Relaxed structures: I4/mmm TiAl3(101) on Imm2 SrSi6N8(010)

4 cells of TiAl3(101) on 2 of SrSi6N8(010), with [010] along [100]; the film is strained by +3.0% and +2.7% in the plane and −1.4% along its normal. The learned potential PET-MAD placed the film on the substrate, for up to three pairs of terminations. DFT then relaxed up to 6 Å on each side of the interface, with the rest of the substrate held and the rest of the film rigid, and the same atoms of each slab alone.

The interface (48 Al, 64 N, 48 Si, 8 Sr and 16 Ti atoms), relaxed in r2SCAN+rVV10:
184
Lattice="0 7.8632 0 -9.6134 0 0 0 0 44.8" pbc="T T F"
N -6.671 1.517 6.711
N -1.865 1.517 6.711
N -6.673 6.347 6.709
N -1.866 6.347 6.709
N -9.048 0.003 6.795
N -4.241 0.003 6.795
Si -7.344 0.001 7.179
Si -2.538 0.001 7.179
Si -5.122 1.415 7.212
Si -0.315 1.415 7.212
Si -5.122 6.452 7.209
Si -0.315 6.452 7.209
Sr -7.191 3.936 8.347
Sr -2.384 3.936 8.347
N -9.334 2.337 8.443
N -4.527 2.337 8.443
N -9.332 5.532 8.441
N -4.525 5.532 8.441
Si -7.304 0 9.588
Si -2.498 0 9.588
Si -4.865 1.608 9.954
Si -0.059 1.608 9.954
Si -4.864 6.256 9.953
Si -0.058 6.256 9.953
N -8.975 0 10.125
N -4.168 0 10.125
N -6.567 1.431 10.266
N -1.76 1.431 10.266
N -6.566 6.43 10.266
N -1.759 6.43 10.266
N -8.963 2.502 11.247
N -4.156 2.502 11.247
N -8.963 5.361 11.247
N -4.156 5.361 11.247
N -6.556 3.931 11.369
N -1.75 3.931 11.369
Si -7.258 2.335 11.588
Si -2.451 2.335 11.588
Si -7.258 5.527 11.588
Si -2.451 5.527 11.588
Si -4.898 3.932 11.894
Si -0.091 3.932 11.894
Sr -4.807 0 13.071
Sr 0 0 13.071
N -6.942 1.637 13.071
N -2.136 1.637 13.071
N -6.942 6.226 13.071
N -2.136 6.226 13.071
Si -4.898 3.932 14.249
Si -0.091 3.932 14.249
Si -7.264 2.332 14.558
Si -2.457 2.332 14.558
Si -7.264 5.532 14.558
Si -2.457 5.532 14.558
N -6.56 3.932 14.773
N -1.753 3.932 14.773
N -8.967 2.5 14.9
N -4.16 2.5 14.9
N -8.967 5.363 14.9
N -4.16 5.363 14.9
N -6.564 1.431 15.876
N -1.757 1.431 15.876
N -6.564 6.432 15.876
N -1.757 6.432 15.876
N -8.963 0 16.004
N -4.156 0 16.004
Si -4.861 1.6 16.218
Si -0.054 1.6 16.218
Si -4.861 6.263 16.218
Si -0.054 6.263 16.218
Si -7.301 0 16.528
Si -2.495 0 16.528
N -9.346 2.294 17.705
N -4.539 2.294 17.705
Sr -7.21 3.932 17.705
Sr -2.404 3.932 17.705
N -9.346 5.569 17.705
N -4.539 5.569 17.705
Si -7.301 0 18.883
Si -2.495 0 18.883
Si -4.858 1.597 19.195
Si -0.062 1.607 19.188
Si -4.869 6.257 19.188
Si -0.051 6.266 19.195
N -8.966 0.007 19.399
N -4.16 7.856 19.399
N -1.765 1.445 19.514
N -6.572 6.418 19.514
N -6.559 1.418 19.567
N -1.752 6.445 19.567
N -8.98 2.528 20.487
N -4.153 2.48 20.521
N -4.174 5.335 20.487
N -8.96 5.383 20.521
N -6.565 3.921 20.65
N -1.758 3.942 20.65
Si -7.295 2.339 20.863
Si -2.44 2.326 20.865
Si -7.246 5.537 20.865
Si -2.488 5.525 20.863
Si -4.901 3.914 21.163
Si -0.095 3.949 21.163
Sr -4.84 0.052 22.263
N -2.043 1.618 22.319
N -6.85 6.245 22.319
Sr -0.034 7.811 22.262
N -7.071 1.637 22.368
N -2.264 6.227 22.368
Si -4.831 3.715 23.505
Si -0.024 4.149 23.505
Si -2.459 2.126 23.882
Si -7.301 2.348 23.867
Si -2.494 5.516 23.867
Si -7.265 5.737 23.882
N -4.248 2.14 24.01
N -9.055 5.723 24.01
N -1.695 3.888 24.084
N -6.502 3.976 24.084
N -8.878 2.836 24.371
N -4.071 5.028 24.371
Al -5.412 1.301 25.437
Al -0.605 6.562 25.437
Al -0.655 2.756 25.652
Al -5.461 5.107 25.652
Ti -2.489 0.963 26.314
Ti -7.355 3.049 26.262
Ti -2.549 4.815 26.262
Ti -7.295 6.901 26.314
Al -9.415 0.792 27.137
Al -4.609 7.071 27.137
Al -4.652 3.003 27.273
Al -9.458 4.86 27.273
Al -6.677 1.036 28.012
Al -1.87 6.828 28.012
Al -1.893 2.934 28.064
Al -6.7 4.93 28.064
Al -3.825 1.009 28.912
Al -8.67 2.904 28.859
Al -3.864 4.96 28.859
Al -8.632 6.855 28.912
Ti -1.06 0.953 29.701
Ti -5.867 6.911 29.701
Ti -5.876 2.954 29.75
Ti -1.07 4.909 29.75
Al -7.869 0.982 30.593
Al -3.072 2.967 30.608
Al -7.879 4.897 30.608
Al -3.062 6.881 30.593
Al -5.067 0.984 31.449
Al -0.261 2.949 31.449
Al -5.067 4.915 31.449
Al -0.261 6.881 31.449
Al -2.269 0.982 32.3
Al -7.075 2.948 32.3
Al -2.269 4.914 32.3
Al -7.075 6.88 32.3
Ti -9.081 0.984 33.168
Ti -4.274 2.949 33.168
Ti -9.081 4.915 33.168
Ti -4.274 6.881 33.168
Al -6.31 0.984 34.016
Al -1.504 2.95 34.016
Al -6.31 4.916 34.016
Al -1.504 6.882 34.016
Al -3.482 0.984 34.863
Al -8.288 2.949 34.863
Al -3.482 4.915 34.863
Al -8.288 6.881 34.863
Al -0.689 0.985 35.663
Al -5.495 2.951 35.663
Al -0.689 4.917 35.663
Al -5.495 6.883 35.663
Ti -7.542 0.982 36.625
Ti -2.735 2.947 36.625
Ti -7.542 4.913 36.625
Ti -2.735 6.879 36.625
Al -4.653 0.987 37.421
Al -9.46 2.952 37.421
Al -4.653 4.918 37.421
Al -9.46 6.884 37.421
Al -1.503 0.986 38.146
Al -6.31 2.952 38.146
Al -1.503 4.917 38.146
Al -6.31 6.883 38.146

The strained slab of I4/mmm TiAl3(101) alone (48 Al and 16 Ti atoms), relaxed in r2SCAN+rVV10:
64
Lattice="0 7.8632 0 -9.6134 0 0 0 0 25.6" pbc="T T F"
Al -5.627 0.982 6.496
Al -0.82 2.948 6.496
Al -5.628 4.914 6.495
Al -0.821 6.879 6.495
Ti -2.692 0.982 7.217
Ti -7.499 2.948 7.217
Ti -2.692 4.913 7.217
Ti -7.499 6.879 7.217
Al -9.505 0.981 8.036
Al -4.699 2.948 8.036
Al -9.505 4.914 8.036
Al -4.698 6.879 8.036
Al -6.804 0.982 8.959
Al -1.998 2.948 8.959
Al -6.804 4.913 8.959
Al -1.997 6.879 8.959
Al -3.947 0.982 9.782
Al -8.754 2.948 9.782
Al -3.947 4.913 9.782
Al -8.753 6.879 9.782
Ti -1.157 0.982 10.653
Ti -5.964 2.948 10.652
Ti -1.157 4.913 10.653
Ti -5.964 6.879 10.653
Al -7.978 0.982 11.522
Al -3.171 2.947 11.522
Al -7.978 4.913 11.522
Al -3.171 6.879 11.522
Al -5.178 0.982 12.367
Al -0.371 2.948 12.367
Al -5.178 4.914 12.367
Al -0.371 6.88 12.367
Al -2.379 0.981 13.218
Al -7.186 2.947 13.218
Al -2.379 4.912 13.218
Al -7.186 6.878 13.218
Ti -9.191 0.982 14.087
Ti -4.385 2.948 14.087
Ti -9.191 4.914 14.087
Ti -4.385 6.88 14.087
Al -6.421 0.983 14.935
Al -1.614 2.949 14.935
Al -6.421 4.915 14.935
Al -1.614 6.88 14.935
Al -3.592 0.982 15.781
Al -8.399 2.948 15.781
Al -3.592 4.914 15.781
Al -8.399 6.88 15.781
Al -0.799 0.984 16.581
Al -5.606 2.95 16.581
Al -0.799 4.915 16.581
Al -5.606 6.881 16.581
Ti -7.652 0.98 17.543
Ti -2.845 2.946 17.543
Ti -7.652 4.912 17.543
Ti -2.845 6.878 17.543
Al -4.763 0.985 18.339
Al -9.57 2.951 18.339
Al -4.763 4.917 18.339
Al -9.57 6.883 18.339
Al -1.614 0.984 19.064
Al -6.42 2.95 19.064
Al -1.614 4.916 19.064
Al -6.42 6.882 19.064

The interface (48 Al, 64 N, 48 Si, 8 Sr and 16 Ti atoms), relaxed in r2SCAN+rVV10:
184
Lattice="0 7.8632 0 -9.6134 0 0 0 0 44.8" pbc="T T F"
N -6.671 1.517 6.776
N -1.865 1.517 6.776
N -6.673 6.347 6.773
N -1.866 6.347 6.773
N -9.048 0.003 6.859
N -4.241 0.003 6.859
Si -7.344 0.001 7.243
Si -2.538 0.001 7.243
Si -5.122 1.415 7.277
Si -0.315 1.415 7.277
Si -5.122 6.452 7.273
Si -0.315 6.452 7.273
Sr -7.191 3.936 8.411
Sr -2.384 3.936 8.411
N -9.334 2.337 8.507
N -4.527 2.337 8.507
N -9.332 5.532 8.505
N -4.525 5.532 8.505
Si -7.304 0 9.652
Si -2.498 0 9.652
Si -4.865 1.608 10.018
Si -0.059 1.608 10.018
Si -4.864 6.256 10.017
Si -0.058 6.256 10.017
N -8.975 0 10.189
N -4.168 0 10.189
N -6.567 1.431 10.331
N -1.76 1.431 10.331
N -6.566 6.43 10.33
N -1.759 6.43 10.33
N -8.963 2.502 11.311
N -4.156 2.502 11.311
N -8.963 5.361 11.311
N -4.156 5.361 11.311
N -6.556 3.931 11.433
N -1.75 3.931 11.433
Si -7.258 2.335 11.651
Si -2.451 2.335 11.651
Si -7.258 5.527 11.652
Si -2.451 5.527 11.652
Si -4.898 3.932 11.958
Si -0.091 3.932 11.958
Sr -4.807 0 13.135
Sr 0 0 13.135
N -6.942 1.637 13.135
N -2.136 1.637 13.135
N -6.942 6.226 13.135
N -2.136 6.226 13.135
Si -4.898 3.932 14.313
Si -0.091 3.932 14.313
Si -7.264 2.332 14.622
Si -2.457 2.332 14.622
Si -7.264 5.532 14.622
Si -2.457 5.532 14.622
N -6.56 3.932 14.837
N -1.753 3.932 14.837
N -8.967 2.5 14.964
N -4.16 2.5 14.964
N -8.967 5.363 14.964
N -4.16 5.363 14.964
N -6.564 1.431 15.94
N -1.757 1.431 15.94
N -6.564 6.432 15.94
N -1.757 6.432 15.94
N -8.963 0 16.068
N -4.156 0 16.068
Si -4.861 1.6 16.282
Si -0.054 1.6 16.282
Si -4.861 6.263 16.282
Si -0.054 6.263 16.282
Si -7.301 0 16.592
Si -2.495 0 16.592
N -9.346 2.294 17.769
N -4.539 2.294 17.769
Sr -7.21 3.932 17.769
Sr -2.404 3.932 17.769
N -9.346 5.569 17.769
N -4.539 5.569 17.769
Si -7.301 0 18.947
Si -2.495 0 18.947
Si -4.867 6.264 19.248
Si -4.864 1.597 19.265
Si -0.05 1.596 19.253
Si -0.05 6.263 19.251
N -8.964 7.861 19.462
N -4.157 7.861 19.463
N -1.754 1.43 19.6
N -6.574 6.408 19.566
N -1.751 6.437 19.593
N -6.556 1.402 19.674
N -4.161 5.353 20.541
N -8.962 2.496 20.56
N -4.156 2.489 20.585
N -8.958 5.367 20.567
N -6.563 3.917 20.739
N -1.76 3.945 20.668
Si -2.446 2.34 20.917
Si -7.249 5.535 20.923
Si -2.47 5.545 20.907
Si -7.278 2.32 20.997
Si -4.888 3.935 21.212
Si -0.096 3.926 21.176
Sr -0.025 7.782 22.323
Sr -4.794 0.041 22.384
N -2.094 1.669 22.412
N -6.894 6.282 22.375
N -2.195 6.296 22.378
N -7.059 1.655 22.532
Si -4.822 3.982 23.538
Si -0.099 4.032 23.478
Si -2.464 2.39 23.889
Si -7.282 5.707 23.924
Si -2.503 5.656 23.909
N -6.516 4.008 24.029
N -9.027 5.527 24.007
Si -7.31 2.302 24.09
N -1.756 4.031 24.056
N -4.147 2.519 24.217
N -4.17 5.434 24.24
N -8.988 2.744 24.399
Al -6.4 7.754 25.405
Al -0.613 1.775 25.493
Al -0.489 5.965 25.484
Al -6.262 3.913 25.907
Al -4.312 1.901 26.028
Al -4.273 5.829 26.114
Al -8.816 3.773 26.375
Al -8.845 7.822 26.635
Ti -2.064 7.718 26.814
Ti -1.985 3.875 26.986
Ti -6.947 1.779 27.124
Ti -6.997 5.93 27.21
Al -4.883 7.793 27.785
Al -4.716 3.836 27.932
Al -0.087 5.756 28.034
Al -0.066 1.959 28.056
Al -2.831 1.865 28.661
Al -2.828 5.82 28.703
Al -7.508 3.832 28.878
Al -7.57 7.799 28.967
Al -5.608 1.863 29.63
Al -5.604 5.838 29.627
Al -0.856 7.78 29.613
Al -0.892 3.851 29.668
Ti -8.434 1.902 30.541
Ti -3.611 3.84 30.479
Ti -8.434 5.797 30.521
Ti -3.615 7.785 30.461
Al -1.603 1.883 31.367
Al -6.41 3.848 31.367
Al -1.603 5.814 31.367
Al -6.41 7.78 31.367
Al -4.413 1.883 32.217
Al -9.22 3.849 32.217
Al -4.413 5.815 32.217
Al -9.22 7.78 32.217
Al -7.212 1.882 33.067
Al -2.405 3.848 33.067
Al -7.212 5.813 33.067
Al -2.405 7.779 33.067
Ti -0.362 1.881 33.924
Ti -5.169 3.847 33.924
Ti -0.362 5.813 33.924
Ti -5.169 7.779 33.924
Al -3.148 1.882 34.79
Al -7.955 3.848 34.79
Al -3.148 5.814 34.79
Al -7.955 7.779 34.79
Al -5.972 1.883 35.585
Al -1.165 3.849 35.585
Al -5.972 5.814 35.585
Al -1.165 7.78 35.585
Al -8.681 1.883 36.543
Al -3.875 3.849 36.543
Al -8.681 5.814 36.543
Al -3.875 7.78 36.543
Ti -1.872 1.881 37.315
Ti -6.679 3.847 37.315
Ti -1.872 5.813 37.315
Ti -6.679 7.779 37.315
Al -4.796 1.883 38.065
Al -9.602 3.849 38.065
Al -4.796 5.815 38.065
Al -9.602 7.781 38.065

The strained slab of I4/mmm TiAl3(101) alone (48 Al and 16 Ti atoms), relaxed in r2SCAN+rVV10:
64
Lattice="0 7.8632 0 -9.6134 0 0 0 0 25.6" pbc="T T F"
Al -0.756 1.893 6.513
Al -5.563 3.859 6.513
Al -0.756 5.825 6.513
Al -5.563 7.791 6.513
Al -3.901 1.894 7.215
Al -8.707 3.859 7.215
Al -3.901 5.825 7.215
Al -8.707 7.791 7.215
Ti -6.777 1.893 8.015
Ti -1.97 3.859 8.015
Ti -6.777 5.825 8.015
Ti -1.97 7.791 8.015
Al -9.549 1.893 8.99
Al -4.742 3.859 8.99
Al -9.549 5.825 8.99
Al -4.742 7.791 8.99
Al -2.723 1.893 9.787
Al -7.529 3.859 9.787
Al -2.723 5.825 9.787
Al -7.529 7.791 9.787
Al -5.563 1.893 10.641
Al -0.756 3.859 10.641
Al -5.563 5.825 10.641
Al -0.756 7.791 10.641
Ti -8.347 1.893 11.504
Ti -3.54 3.859 11.504
Ti -8.347 5.825 11.504
Ti -3.54 7.791 11.504
Al -1.524 1.893 12.369
Al -6.33 3.859 12.369
Al -1.524 5.825 12.369
Al -6.33 7.79 12.369
Al -4.333 1.894 13.219
Al -9.14 3.86 13.219
Al -4.333 5.825 13.219
Al -9.14 7.791 13.219
Al -7.132 1.892 14.07
Al -2.325 3.858 14.07
Al -7.132 5.824 14.07
Al -2.325 7.79 14.07
Ti -0.282 1.892 14.926
Ti -5.089 3.858 14.926
Ti -0.282 5.824 14.926
Ti -5.089 7.789 14.926
Al -3.068 1.893 15.792
Al -7.875 3.858 15.792
Al -3.068 5.824 15.792
Al -7.875 7.79 15.792
Al -5.892 1.893 16.587
Al -1.085 3.859 16.587
Al -5.892 5.825 16.587
Al -1.085 7.791 16.587
Al -8.601 1.893 17.545
Al -3.795 3.859 17.545
Al -8.601 5.825 17.545
Al -3.795 7.791 17.545
Ti -1.792 1.892 18.317
Ti -6.599 3.858 18.317
Ti -1.792 5.824 18.317
Ti -6.599 7.789 18.317
Al -4.716 1.894 19.068
Al -9.523 3.86 19.068
Al -4.716 5.825 19.068
Al -9.523 7.791 19.068
